Relaxed structures from a DFT study of interstitial F in Ta2O5 (C2/c)

They can include metastable forms and reference structures, such as a clean host or a free molecule. Learned potentials proposed many of the starting structures, and made any amorphous part.

A periodic cell (FO50Ta20, charge -1), relaxed in r2SCAN:
71
Lattice="6.4114 -7.3006 0.0282 -7.7548 -2.4335 5.341 -5.068 -7.3006 -5.3974" pbc="T T T"
Ta -0.757 -13.41 -4.154
O -5.39 -6.8 -4.073
Ta -3.613 -10.988 -3.969
Ta -3.62 -6.09 -3.935
O -1.741 -14.959 -3.399
O -1.787 -10.102 -3.376
O 2.1 -11.865 -2.831
O -4.295 -9.493 -2.846
O -0.758 -12.439 -2.581
O -7.165 -10.017 -2.572
O -0.96 -7.537 -2.513
O -6.086 -12.787 -1.958
O -3.3 -11.841 -2.009
O 3.158 -9.413 -2.017
O -3.359 -6.932 -1.988
Ta -1.428 -10.987 -1.42
Ta -7.869 -8.494 -1.443
O -6.076 -7.82 -1.375
Ta -1.443 -6.059 -1.385
O 0.345 -5.389 -1.365
O 0.327 -10.234 -1.299
Ta -4.306 -8.516 -1.278
Ta 2.136 -6.086 -1.286
Ta -4.395 -13.308 -1.201
Ta 2.103 -10.923 -1.234
O -2.435 -14.27 -0.69
O -8.813 -11.823 -0.714
O -2.463 -9.432 -0.701
O 3.974 -6.966 -0.686
O -2.479 -4.508 -0.702
O -4.928 -14.905 -0.175
O -4.967 -5.159 -0.199
O -4.983 -10.026 -0.145
O 1.458 -7.567 -0.147
O 1.492 -2.71 -0.141
O -7.832 -14.345 0.058
O -1.29 -11.953 0.125
O -7.87 -9.467 0.119
O -1.46 -2.15 0.125
F -5.826 -12.564 0.246
O -1.46 -7.039 0.174
O -3.679 -12.463 0.645
O -10.407 -10.074 0.631
O -3.952 -7.675 0.656
O 2.473 -5.222 0.686
O -3.953 -2.77 0.67
Ta -2.12 -8.603 1.238
Ta -8.473 -6.142 1.239
O -0.321 -4.331 1.209
Ta -8.585 -10.955 1.252
O -0.322 -9.241 1.35
O -6.696 -6.881 1.307
Ta -2.118 -3.654 1.254
Ta -4.992 -11.068 1.378
Ta -4.955 -6.12 1.374
Ta 1.439 -8.483 1.462
O -6.875 -11.398 1.766
O -3.163 -5.215 1.94
O -3.129 -10.16 1.955
O -9.548 -7.635 1.976
O -5.531 -9.445 2.496
O -5.639 -4.618 2.511
O 0.856 -7.058 2.622
O -2.205 -7.693 2.822
O -8.459 -5.176 2.817
O -4.617 -6.934 3.34
O -4.598 -2.117 3.347
Ta -2.766 -10.955 3.904
Ta -2.781 -6.085 3.872
O -0.989 -10.243 4.004
Ta -5.626 -3.651 4.075

A periodic cell (FO50Ta20, charge +1), relaxed in r2SCAN:
71
Lattice="6.4114 -7.3006 0.0282 -7.7548 -2.4335 5.341 -5.068 -7.3006 -5.3974" pbc="T T T"
Ta -0.811 -13.218 -4.193
F -5.248 -6.693 -4.207
Ta -3.641 -10.893 -3.954
Ta -3.393 -5.985 -3.96
O -7.114 -7.796 -3.521
O -1.768 -10.043 -3.383
O -2.1 -14.727 -3.274
O -4.317 -9.419 -2.863
O 2.119 -11.903 -2.837
O -0.704 -12.394 -2.56
O -0.747 -7.545 -2.565
O -7.199 -10.077 -2.529
O -3.227 -11.815 -2.051
O 3.152 -9.4 -2
O -3.249 -6.937 -2.025
Ta -1.397 -10.864 -1.463
Ta -7.79 -8.486 -1.478
O -6.026 -12.653 -1.4
Ta -1.392 -6.083 -1.385
Ta -4.245 -13.356 -1.336
Ta 2.15 -10.943 -1.261
O 0.382 -10.197 -1.348
Ta -4.263 -8.468 -1.263
Ta 2.131 -6.081 -1.282
O 0.366 -5.347 -1.323
O -6.02 -7.777 -1.207
O -2.411 -14.245 -0.689
O -8.844 -11.808 -0.728
O -2.433 -9.367 -0.71
O 3.965 -6.95 -0.659
O -2.441 -4.538 -0.699
O -4.886 -14.851 -0.192
O -4.916 -10.016 -0.18
O -4.947 -5.119 -0.153
O 1.436 -7.573 -0.144
O 1.462 -2.672 -0.144
O -7.722 -14.284 0.099
O -1.386 -11.853 0.111
O -7.829 -9.439 0.089
O -1.398 -2.214 0.1
O -1.393 -7.041 0.17
O -3.92 -12.51 0.637
O -10.337 -10.057 0.62
O -3.922 -7.638 0.678
O 2.5 -5.149 0.673
O -3.928 -2.753 0.673
Ta -8.484 -10.946 1.202
Ta -8.451 -6.018 1.169
O -6.73 -11.683 1.29
O -0.412 -9.344 1.305
Ta -2.162 -8.525 1.28
O -6.721 -6.808 1.332
Ta -2.086 -3.667 1.252
Ta -4.949 -10.985 1.378
Ta 1.31 -8.615 1.375
Ta -4.963 -6.081 1.423
O -0.314 -4.377 1.351
O -3.14 -10.077 1.996
O -9.465 -7.616 1.955
O -3.097 -5.228 1.979
O -5.636 -9.475 2.501
O 0.735 -7.074 2.521
O -5.614 -4.587 2.524
O -2.085 -7.571 2.841
O -8.499 -5.109 2.77
O -4.617 -2.076 3.313
O -4.587 -6.958 3.354
Ta -2.772 -10.937 3.929
Ta -2.743 -6.013 3.902
O -1.002 -10.212 4.023
Ta -5.63 -3.591 4.084

A periodic cell (FO50Ta20, charge +3), relaxed in r2SCAN:
71
Lattice="6.4114 -7.3006 0.0282 -7.7548 -2.4335 5.341 -5.068 -7.3006 -5.3974" pbc="T T T"
Ta -0.943 -13.261 -4.101
F -5.437 -6.787 -4.012
Ta -3.515 -6.006 -3.913
Ta -3.755 -10.963 -3.739
O -1.777 -14.899 -3.366
O -1.827 -10.054 -3.352
O 2.056 -11.886 -2.818
O -7.156 -9.936 -2.623
O -4.244 -9.491 -2.622
O -0.794 -7.524 -2.558
O -0.775 -12.388 -2.512
O -3.297 -11.829 -2.011
O 3.158 -9.36 -1.991
O -3.284 -6.905 -1.997
Ta -7.805 -8.444 -1.462
Ta -1.405 -10.821 -1.426
Ta -1.414 -6.02 -1.43
O 0.338 -5.3 -1.37
Ta -4.33 -13.39 -1.255
O -6.094 -12.638 -1.336
O 0.362 -10.164 -1.31
O -6.061 -7.707 -1.339
Ta 2.091 -6.041 -1.291
Ta 2.131 -10.912 -1.245
Ta -4.29 -8.389 -1.135
O -2.477 -14.24 -0.698
O -9.006 -11.852 -0.699
O -2.439 -4.471 -0.698
O -2.421 -9.318 -0.635
O 3.962 -6.949 -0.644
O -4.998 -14.902 -0.171
O 1.437 -7.511 -0.152
O 1.224 -2.71 -0.188
O -4.999 -9.944 -0.115
O -4.939 -5.065 -0.106
O -1.443 -11.843 0.128
O -7.912 -9.478 0.064
O -1.139 -2.245 0.064
O -7.807 -14.331 0.159
O -1.399 -6.943 0.174
O -10.447 -10.091 0.641
O -3.82 -2.686 0.637
O 0.137 -2.007 0.576
O -3.98 -12.5 0.657
O -3.929 -7.588 0.724
O 2.436 -5.141 0.732
Ta -8.582 -10.945 1.225
Ta -2.029 -8.434 1.243
Ta -8.508 -6.011 1.17
O -6.813 -11.685 1.287
O -0.293 -9.218 1.349
O -6.766 -6.809 1.296
Ta -2.204 -3.738 1.305
Ta -5.061 -10.992 1.378
Ta 1.463 -8.462 1.411
Ta -5.029 -6.074 1.446
O -0.383 -4.42 1.406
O -3.11 -10.019 1.949
O -9.569 -7.623 1.933
O -3.149 -5.197 2.058
O -5.644 -9.47 2.518
O 0.767 -7.006 2.538
O -5.661 -4.571 2.545
O -8.537 -5.101 2.763
O -2.112 -7.542 2.865
O -4.61 -2.044 3.312
O -4.634 -6.929 3.373
Ta -2.81 -10.762 3.697
O -1.029 -10.195 3.979
Ta -2.786 -6.071 3.984
Ta -5.593 -3.497 4.039

A periodic cell (FO50Ta20, atomic moments summing to 0.9 μB), relaxed in r2SCAN:
71
Lattice="6.4114 -7.3006 0.0282 -7.7548 -2.4335 5.341 -5.068 -7.3006 -5.3974" pbc="T T T"
Ta -0.789 -13.358 -4.154
O -5.435 -6.814 -4.079
Ta -3.663 -10.952 -3.956
Ta -3.676 -6.116 -3.978
O -1.755 -14.923 -3.348
O -1.826 -10.074 -3.327
O -4.371 -9.447 -2.867
O 2.103 -11.904 -2.821
O -0.776 -12.33 -2.653
O -7.186 -10.024 -2.589
O -0.804 -7.575 -2.558
O -3.316 -11.758 -1.992
O 3.102 -9.4 -1.986
O -3.328 -6.936 -2.036
Ta -7.835 -8.566 -1.463
O -6.108 -12.639 -1.397
Ta -1.488 -10.921 -1.407
O 0.299 -10.228 -1.386
Ta -1.478 -6.108 -1.416
Ta -4.338 -13.324 -1.263
Ta 2.07 -10.93 -1.254
Ta -4.337 -8.48 -1.294
O -6.118 -7.754 -1.344
Ta 2.061 -6.044 -1.264
O 0.281 -5.353 -1.33
O -2.534 -9.301 -0.789
O -2.541 -14.359 -0.672
O -8.895 -11.833 -0.723
O 3.918 -6.946 -0.672
O -2.491 -4.539 -0.697
O -1.411 -12.574 -0.325
O -4.997 -14.839 -0.159
O -4.999 -9.998 -0.161
O -5.019 -5.132 -0.163
O 1.433 -7.553 -0.145
O 1.428 -2.687 -0.126
O -7.848 -14.333 0.059
O -7.85 -9.49 0.127
O -1.476 -7.071 0.136
O -1.473 -2.171 0.122
F -1.322 -10.696 0.613
O -10.384 -10.074 0.638
O -3.908 -12.47 0.674
O -3.979 -7.647 0.657
O 2.431 -5.192 0.686
O -3.977 -2.77 0.659
Ta -8.549 -10.996 1.219
Ta -2.094 -8.631 1.217
Ta -2.135 -3.683 1.214
O -6.773 -11.697 1.316
Ta -8.564 -6.198 1.281
O -0.361 -4.381 1.327
Ta -5.009 -10.954 1.415
O -6.765 -6.845 1.413
Ta -4.992 -6.128 1.393
Ta 1.524 -8.46 1.456
O -0.262 -8.971 1.574
O -3.242 -10.035 2.05
O -9.567 -7.682 1.967
O -3.166 -5.206 1.967
O -5.721 -9.472 2.526
O -5.66 -4.598 2.515
O 0.863 -6.909 2.554
O -8.543 -5.095 2.747
O -2.19 -7.572 2.757
O -4.665 -6.947 3.351
O -4.617 -2.085 3.366
Ta -2.819 -10.912 3.933
Ta -2.803 -6.087 3.876
O -1.034 -10.235 4.023
Ta -5.656 -3.631 4.072

A periodic cell (FO50Ta20, charge +2, atomic moments summing to 0.9 μB), relaxed in r2SCAN:
71
Lattice="6.4114 -7.3006 0.0282 -7.7548 -2.4335 5.341 -5.068 -7.3006 -5.3974" pbc="T T T"
Ta -0.972 -13.264 -4.092
F -5.432 -6.723 -4.002
Ta -3.511 -5.989 -3.95
Ta -3.765 -10.836 -3.931
O -1.772 -14.927 -3.371
O -1.788 -10.054 -3.368
O 2.079 -11.872 -2.817
O -4.18 -9.442 -2.674
O -7.179 -9.984 -2.598
O -0.783 -12.416 -2.495
O -0.787 -7.525 -2.547
O -3.298 -11.786 -2.04
O 3.149 -9.357 -1.98
O -3.281 -6.89 -1.985
Ta -7.842 -8.477 -1.454
O -6.077 -12.65 -1.357
Ta -1.454 -10.836 -1.448
O -6.075 -7.746 -1.371
Ta -1.431 -6.021 -1.434
O 0.335 -5.311 -1.369
Ta -4.284 -13.322 -1.306
O 0.336 -10.195 -1.322
Ta 2.084 -6.044 -1.268
Ta 2.108 -10.914 -1.239
Ta -4.294 -8.387 -1.163
O -2.468 -14.227 -0.7
O -8.843 -11.784 -0.733
O -2.442 -4.469 -0.695
O -2.423 -9.316 -0.64
O 3.971 -6.937 -0.645
O -4.969 -14.859 -0.171
O 1.602 -2.789 -0.226
O -4.991 -9.953 -0.138
O 1.457 -7.538 -0.128
O -4.938 -5.105 -0.128
O -1.464 -11.835 0.134
O -7.882 -9.433 0.117
O -1.328 -2.164 0.134
O -7.826 -14.325 0.172
O -1.404 -6.938 0.177
O -3.975 -12.488 0.663
O -10.418 -10.071 0.652
O -3.937 -7.607 0.714
O -3.869 -2.739 0.66
O 2.416 -5.181 0.752
O -0.176 -1.878 0.759
Ta -8.563 -10.94 1.225
Ta -2.033 -8.429 1.238
Ta -8.514 -6.005 1.179
O -6.793 -11.681 1.3
O -0.306 -9.227 1.349
O -6.774 -6.805 1.301
O -0.386 -4.407 1.341
Ta -2.209 -3.777 1.318
Ta -5.051 -10.977 1.374
Ta 1.462 -8.504 1.442
Ta -5.026 -6.09 1.441
O -3.116 -10.023 1.946
O -9.56 -7.615 1.938
O -3.148 -5.249 2.045
O -5.637 -9.468 2.529
O 0.777 -7.018 2.541
O -5.642 -4.558 2.499
O -8.544 -5.115 2.796
O -2.106 -7.561 2.865
O -4.63 -6.944 3.375
O -4.619 -2.076 3.352
Ta -2.827 -10.758 3.695
O -1.035 -10.233 3.997
Ta -2.776 -6.068 3.995
Ta -5.628 -3.612 4.081

A periodic cell (FO50Ta20, charge +3), relaxed in r2SCAN:
71
Lattice="6.4114 -7.3006 0.0282 -7.7548 -2.4335 5.341 -5.068 -7.3006 -5.3974" pbc="T T T"
Ta -0.793 -13.391 -4.105
O -5.44 -6.799 -4.05
Ta -3.672 -6.085 -3.962
Ta -3.625 -10.882 -3.914
O -1.92 -14.873 -3.328
O -1.791 -10.043 -3.327
O 2.092 -11.861 -2.839
O -4.319 -9.425 -2.805
O -7.202 -9.987 -2.573
O -0.775 -12.427 -2.521
O -0.756 -7.496 -2.544
O -3.32 -11.836 -2.012
O 3.124 -9.325 -1.966
O -3.319 -6.907 -2.043
Ta -7.847 -8.545 -1.474
Ta -1.476 -5.998 -1.486
Ta -1.396 -10.949 -1.434
O -6.117 -7.73 -1.376
Ta 2.113 -10.903 -1.288
O 0.332 -10.19 -1.31
Ta -4.356 -8.424 -1.254
O 0.3 -5.267 -1.301
F -6.086 -12.557 -1.238
Ta 2.026 -6.018 -1.128
Ta -4.119 -13.27 -0.948
O -2.493 -14.209 -0.674
O -8.86 -11.768 -0.687
O -2.469 -9.404 -0.666
O -2.471 -4.456 -0.681
O 3.916 -6.915 -0.61
O -4.965 -5.107 -0.176
O -5.054 -14.791 -0.147
O -4.986 -9.935 -0.128
O 1.385 -7.508 -0.057
O 1.45 -2.651 -0.115
O -1.548 -7.053 0.007
O -7.86 -14.294 0.14
O -7.871 -9.42 0.129
O -1.471 -11.901 0.161
O -1.464 -2.104 0.185
O -10.375 -10.032 0.639
O -3.942 -7.615 0.695
O 2.451 -5.151 0.72
O -3.969 -2.778 0.668
O -3.986 -12.426 0.751
Ta -2.094 -8.597 1.1
Ta -2.069 -3.663 1.224
O -6.76 -11.615 1.343
Ta -8.541 -10.92 1.265
O -0.335 -9.244 1.346
Ta -8.417 -6.067 1.34
Ta 1.488 -8.627 1.433
O -6.688 -6.792 1.393
Ta -4.916 -6.034 1.395
O -0.319 -4.334 1.355
Ta -5.044 -10.806 1.499
O -9.554 -7.58 1.944
O -3.135 -9.969 2.049
O -3.08 -5.208 2.017
O -0.71 -6.71 2.17
O -5.688 -9.365 2.584
O -5.599 -4.575 2.562
O 0.516 -7.06 2.678
O -1.856 -7.493 2.854
O -8.499 -5.075 2.862
O -4.524 -6.953 3.402
O -4.663 -2.024 3.362
Ta -2.817 -10.872 3.981
O -1.038 -10.151 4.042
Ta -2.943 -6.011 4.007
Ta -5.713 -3.577 4.115

A periodic cell (FO50Ta20, charge +3), relaxed in r2SCAN:
71
Lattice="6.4114 -7.3006 0.0282 -7.7548 -2.4335 5.341 -5.068 -7.3006 -5.3974" pbc="T T T"
Ta -0.815 -13.47 -4.414
Ta -3.658 -10.928 -3.985
O -5.465 -6.729 -4.018
Ta -3.665 -6.062 -3.948
O -1.779 -14.901 -3.394
O -1.688 -10.088 -3.357
O 2.101 -11.862 -2.804
O -4.166 -9.452 -2.803
O -7.168 -9.999 -2.564
O -0.789 -7.553 -2.5
O -0.895 -12.61 -2.353
O -3.2 -11.778 -1.979
O 3.142 -9.362 -1.981
O -3.285 -6.89 -1.998
Ta -7.816 -8.502 -1.582
Ta -1.51 -10.629 -1.523
O -0.86 -13.487 -1.409
Ta -1.479 -6.09 -1.364
O 0.274 -5.276 -1.378
Ta -4.368 -13.266 -1.288
O -6.122 -12.572 -1.341
O 0.305 -10.251 -1.324
O -5.995 -7.948 -1.328
Ta 2.002 -5.994 -1.288
Ta 2.128 -10.905 -1.227
Ta -4.236 -8.476 -1.221
O -2.484 -14.162 -0.706
O -8.885 -11.734 -0.683
O 3.962 -6.929 -0.718
O -2.472 -4.483 -0.677
O -2.374 -9.26 -0.61
O -4.85 -10.019 -0.153
O -4.892 -14.803 -0.144
O 1.442 -7.505 -0.144
O -4.962 -5.106 -0.149
O 1.443 -2.652 -0.128
O -7.888 -9.324 0.112
O -7.884 -14.23 0.219
F -1.472 -11.73 0.176
O -1.446 -6.95 0.246
O -1.453 -2.122 0.167
O -3.901 -12.475 0.688
O -10.389 -10.032 0.677
O -3.938 -7.61 0.726
O 2.46 -5.184 0.705
O -3.966 -2.731 0.685
Ta -8.478 -10.809 1.177
Ta -2.134 -3.667 1.237
O -6.746 -11.598 1.305
O -6.787 -6.716 1.254
Ta -8.608 -6.138 1.291
O -0.341 -4.342 1.349
Ta -4.964 -10.923 1.443
O -0.357 -9.183 1.372
Ta 1.401 -8.486 1.429
Ta -2.129 -8.443 1.406
Ta -5.002 -6.054 1.431
O -3.11 -10.038 2.035
O -9.547 -7.617 1.988
O -3.135 -5.18 2.038
O -5.658 -9.404 2.499
O -5.646 -4.553 2.548
O 0.774 -6.961 2.565
O -8.466 -5.133 2.822
O -2.098 -7.53 2.983
O -4.644 -6.908 3.395
O -4.615 -2.024 3.354
Ta -2.738 -10.983 3.917
Ta -2.834 -5.984 3.988
O -1.017 -10.162 4.061
Ta -5.652 -3.56 4.099

A periodic cell (FO50Ta20, charge +2, atomic moments summing to 0.9 μB), relaxed in r2SCAN:
71
Lattice="6.4114 -7.3006 0.0282 -7.7548 -2.4335 5.341 -5.068 -7.3006 -5.3974" pbc="T T T"
Ta -0.791 -13.43 -4.089
O -5.407 -6.788 -4.05
Ta -3.573 -6.23 -4.031
Ta -3.634 -10.978 -3.926
O -1.813 -14.967 -3.327
O -1.798 -10.09 -3.339
O 2.129 -11.617 -3.072
O -4.319 -9.469 -2.831
O -0.834 -12.439 -2.514
O -7.198 -10.017 -2.536
O -0.81 -7.563 -2.533
O 1.489 -12.389 -2.129
O -3.297 -11.816 -1.961
O -3.311 -6.954 -2.021
O 3.098 -9.341 -1.93
Ta -1.474 -10.936 -1.384
Ta -7.854 -8.506 -1.415
Ta -1.482 -6.091 -1.411
O -6.069 -12.643 -1.279
O 0.329 -10.238 -1.261
Ta -4.321 -8.509 -1.264
O -6.089 -7.783 -1.335
O 0.289 -5.375 -1.293
Ta -4.292 -13.351 -1.205
Ta 2.143 -10.747 -1.055
Ta 2.029 -6.156 -1.134
O -2.469 -14.261 -0.653
O -8.876 -11.84 -0.681
O -2.484 -9.386 -0.653
O -2.59 -4.551 -0.666
O 3.929 -6.974 -0.61
O -4.949 -14.929 -0.183
O -4.994 -10.001 -0.146
O 1.392 -7.645 -0.092
O 1.433 -2.743 -0.111
O -7.88 -9.488 0.147
F -5.041 -5.092 0.108
O -7.875 -14.337 0.173
O -1.466 -11.905 0.19
O -1.487 -7.036 0.17
O -1.494 -2.219 0.169
O -10.376 -10.142 0.646
O -3.977 -12.517 0.718
O -3.997 -7.64 0.695
O 2.425 -5.249 0.742
O -4.008 -2.79 0.728
Ta -8.487 -11.015 1.257
Ta -2.126 -8.542 1.292
Ta -8.555 -6.091 1.267
Ta -2.109 -3.722 1.331
O -6.73 -11.691 1.386
Ta -4.965 -10.915 1.44
O -0.367 -9.257 1.421
O -6.778 -6.851 1.365
O -0.348 -4.405 1.4
Ta 1.379 -8.499 1.577
Ta -5.008 -6.283 1.672
O -3.147 -10.083 2.041
O -9.638 -7.638 1.993
O -3.17 -5.238 2.066
O -5.705 -4.641 2.545
O -5.663 -9.447 2.564
O 0.728 -6.99 2.58
O -8.571 -5.145 2.841
O -2.153 -7.566 2.862
O -4.671 -6.989 3.444
O -4.646 -2.112 3.386
Ta -2.765 -10.929 4.007
Ta -2.742 -6.07 4.007
O -1 -10.242 4.103
Ta -5.646 -3.691 4.104

A periodic cell (FO50Ta20, charge +1), relaxed in r2SCAN:
71
Lattice="6.4114 -7.3006 0.0282 -7.7548 -2.4335 5.341 -5.068 -7.3006 -5.3974" pbc="T T T"
Ta -0.78 -13.509 -4.227
O -5.414 -6.867 -4.104
Ta -3.639 -10.991 -3.969
Ta -3.648 -6.129 -3.982
O -1.822 -14.983 -3.42
O -1.783 -10.121 -3.357
O 2.077 -11.948 -2.824
O -4.299 -9.481 -2.843
O -0.776 -7.51 -2.701
O -0.722 -12.592 -2.559
O -7.203 -10.014 -2.608
O -3.282 -11.871 -2.049
O 3.11 -9.408 -2.03
O -3.305 -6.991 -2.013
Ta -1.363 -11.149 -1.563
Ta -7.931 -8.537 -1.498
Ta -1.498 -6.085 -1.466
O -6.106 -12.682 -1.385
O 0.311 -10.253 -1.367
O -6.145 -7.759 -1.433
O 0.28 -5.4 -1.368
Ta -4.334 -13.385 -1.295
Ta 2.101 -10.955 -1.269
Ta -4.44 -8.48 -1.309
Ta 2.061 -6.086 -1.267
O -8.903 -11.85 -0.751
O -2.496 -14.291 -0.693
F -2.537 -9.595 -0.732
O 3.935 -6.985 -0.699
O -2.493 -4.507 -0.726
O -1.188 -7.708 -0.381
O -4.988 -14.886 -0.164
O -4.991 -9.978 -0.173
O 1.435 -7.599 -0.154
O -4.98 -5.17 -0.175
O 1.43 -2.727 -0.148
O -7.853 -9.511 0.046
O -7.89 -14.34 0.141
O -1.445 -11.947 0.108
O -1.475 -2.182 0.122
O -3.966 -12.522 0.648
O -10.388 -10.104 0.604
O -3.885 -7.671 0.599
O -1.386 -6.57 0.571
O 2.437 -5.241 0.677
O -3.988 -2.812 0.656
Ta -8.543 -11.002 1.176
Ta -8.529 -6.129 1.19
Ta -2.145 -3.696 1.237
O -6.755 -11.705 1.271
Ta -2.149 -8.524 1.335
O -6.754 -6.848 1.297
Ta -5.003 -10.993 1.384
O -0.376 -9.277 1.408
Ta 1.396 -8.572 1.413
Ta -4.988 -6.114 1.405
O -0.352 -4.345 1.352
O -3.132 -10.074 1.963
O -9.569 -7.66 1.996
O -3.143 -5.249 1.999
O -5.656 -9.495 2.511
O -5.663 -4.634 2.499
O 0.755 -7.068 2.55
O -8.53 -5.158 2.764
O -2.139 -7.658 2.932
O -4.644 -6.993 3.333
O -4.654 -2.118 3.336
Ta -2.8 -10.995 3.908
O -1.04 -10.25 4.016
Ta -2.816 -6.087 3.953
Ta -5.691 -3.659 4.076

A periodic cell (FO50Ta20, charge +1), relaxed in r2SCAN:
71
Lattice="6.4114 -7.3006 0.0282 -7.7548 -2.4335 5.341 -5.068 -7.3006 -5.3974" pbc="T T T"
Ta -0.777 -13.393 -4.09
O -5.405 -6.788 -4.03
Ta -3.646 -10.946 -3.936
Ta -3.641 -6.054 -3.922
O -1.763 -10.042 -3.36
O -1.798 -14.921 -3.278
O 2.09 -11.862 -2.806
O -4.285 -9.439 -2.828
O -7.137 -9.875 -2.699
O -0.756 -12.401 -2.535
O -0.767 -7.532 -2.445
O -3.28 -11.792 -2.026
O 3.116 -9.349 -1.97
O -3.3 -6.93 -1.992
O -6.056 -12.645 -1.361
Ta -1.444 -10.946 -1.408
Ta -7.905 -8.59 -1.416
O -6.145 -7.81 -1.367
Ta -1.453 -6.01 -1.389
Ta -4.272 -13.355 -1.252
O 0.308 -10.182 -1.307
Ta -4.358 -8.452 -1.261
O 0.324 -5.307 -1.315
Ta 2.074 -10.884 -1.238
Ta 2.103 -6.007 -1.237
O -8.854 -11.758 -0.846
O -2.47 -14.267 -0.688
O -2.477 -9.373 -0.685
O -2.477 -4.471 -0.692
O -7.964 -10.636 -0.564
O 3.93 -6.924 -0.628
O -5.017 -9.982 -0.165
O -4.979 -14.849 -0.138
O 1.442 -7.514 -0.114
O -4.962 -5.09 -0.147
O 1.517 -2.632 -0.111
O -7.861 -14.311 0.121
O -1.413 -2.142 0.104
O -1.461 -11.89 0.154
O -1.469 -6.983 0.185
O -10.272 -10.007 0.636
F -7.683 -8.835 0.559
O -3.96 -12.487 0.682
O -3.972 -7.621 0.677
O 2.459 -5.176 0.729
O -3.95 -2.731 0.671
Ta -2.102 -8.574 1.172
Ta -2.113 -3.637 1.212
O -0.328 -9.232 1.324
Ta -8.519 -6.101 1.254
O -0.329 -4.343 1.313
Ta -8.558 -10.945 1.36
Ta -4.984 -10.943 1.411
Ta 1.441 -8.483 1.443
O -6.718 -6.692 1.391
Ta -4.939 -6.042 1.432
O -6.76 -11.621 1.452
O -3.149 -10.057 1.972
O -9.568 -7.605 2.021
O -3.091 -5.197 2.01
O -5.614 -9.412 2.55
O -5.643 -4.53 2.542
O 0.75 -7.013 2.569
O -2.065 -7.653 2.831
O -8.532 -5.086 2.787
O -4.603 -6.89 3.388
O -4.647 -2.056 3.372
Ta -2.846 -10.901 3.926
Ta -2.673 -6.215 3.859
O -1.077 -10.124 4.016
Ta -5.773 -3.555 4.086

A periodic cell (FO50Ta20, atomic moments summing to 0.9 μB), relaxed in r2SCAN:
71
Lattice="6.4114 -7.3006 0.0282 -7.7548 -2.4335 5.341 -5.068 -7.3006 -5.3974" pbc="T T T"
Ta -0.792 -13.413 -4.109
O -5.424 -6.839 -4.056
Ta -3.657 -11.003 -4.002
Ta -3.667 -6.117 -3.998
O -1.849 -10.175 -3.503
O -1.805 -14.966 -3.394
O -0.68 -6.823 -3.093
O 2.125 -11.952 -2.817
O -4.311 -9.499 -2.846
O -0.794 -12.417 -2.568
O -7.145 -9.982 -2.598
F -0.771 -8.71 -2.076
O -3.287 -11.838 -2.039
O 3.125 -9.416 -1.999
O -3.202 -7.025 -2.046
Ta -1.427 -10.816 -1.534
Ta -7.851 -8.489 -1.495
O -6.086 -12.674 -1.364
O -6.077 -7.779 -1.376
Ta -1.44 -6.042 -1.414
Ta -4.299 -13.36 -1.308
Ta -4.311 -8.523 -1.285
Ta 2.181 -10.985 -1.235
O 0.408 -10.45 -1.204
Ta 2.111 -6.09 -1.233
O 0.348 -5.363 -1.229
O -2.474 -14.266 -0.701
O -8.889 -11.843 -0.673
O 3.949 -6.975 -0.666
O -2.406 -4.535 -0.692
O -2.577 -9.464 -0.631
O -4.984 -14.89 -0.188
O -5.044 -10.003 -0.161
O 1.443 -7.624 -0.151
O -4.864 -5.232 -0.161
O 1.393 -2.729 -0.168
O -7.848 -9.575 -0.036
O -7.857 -14.361 0.108
O -1.475 -11.856 0.051
O -1.443 -7.104 0.084
O -1.445 -2.2 0.121
O -3.984 -12.511 0.642
O -10.389 -10.108 0.629
O -3.96 -7.682 0.682
O 2.442 -5.257 0.696
O -3.946 -2.82 0.674
Ta -8.488 -5.996 1.132
Ta -8.56 -10.953 1.227
O -6.793 -11.671 1.312
O -0.361 -9.274 1.324
Ta -2.144 -8.563 1.26
O -6.764 -6.81 1.294
Ta -2.112 -3.685 1.281
Ta -5.005 -10.973 1.398
Ta 1.413 -8.576 1.426
Ta -4.973 -6.139 1.42
O -0.364 -4.432 1.366
O -9.619 -7.535 1.943
O -3.17 -10.089 1.999
O -3.138 -5.218 2.022
O -5.676 -9.485 2.532
O 0.76 -7.065 2.539
O -5.646 -4.623 2.519
O -8.519 -5.108 2.749
O -2.121 -7.575 2.814
O -4.634 -2.118 3.328
O -4.626 -6.981 3.364
Ta -2.791 -10.95 3.937
Ta -2.789 -6.079 3.95
O -1.014 -10.233 4.023
Ta -5.656 -3.649 4.083
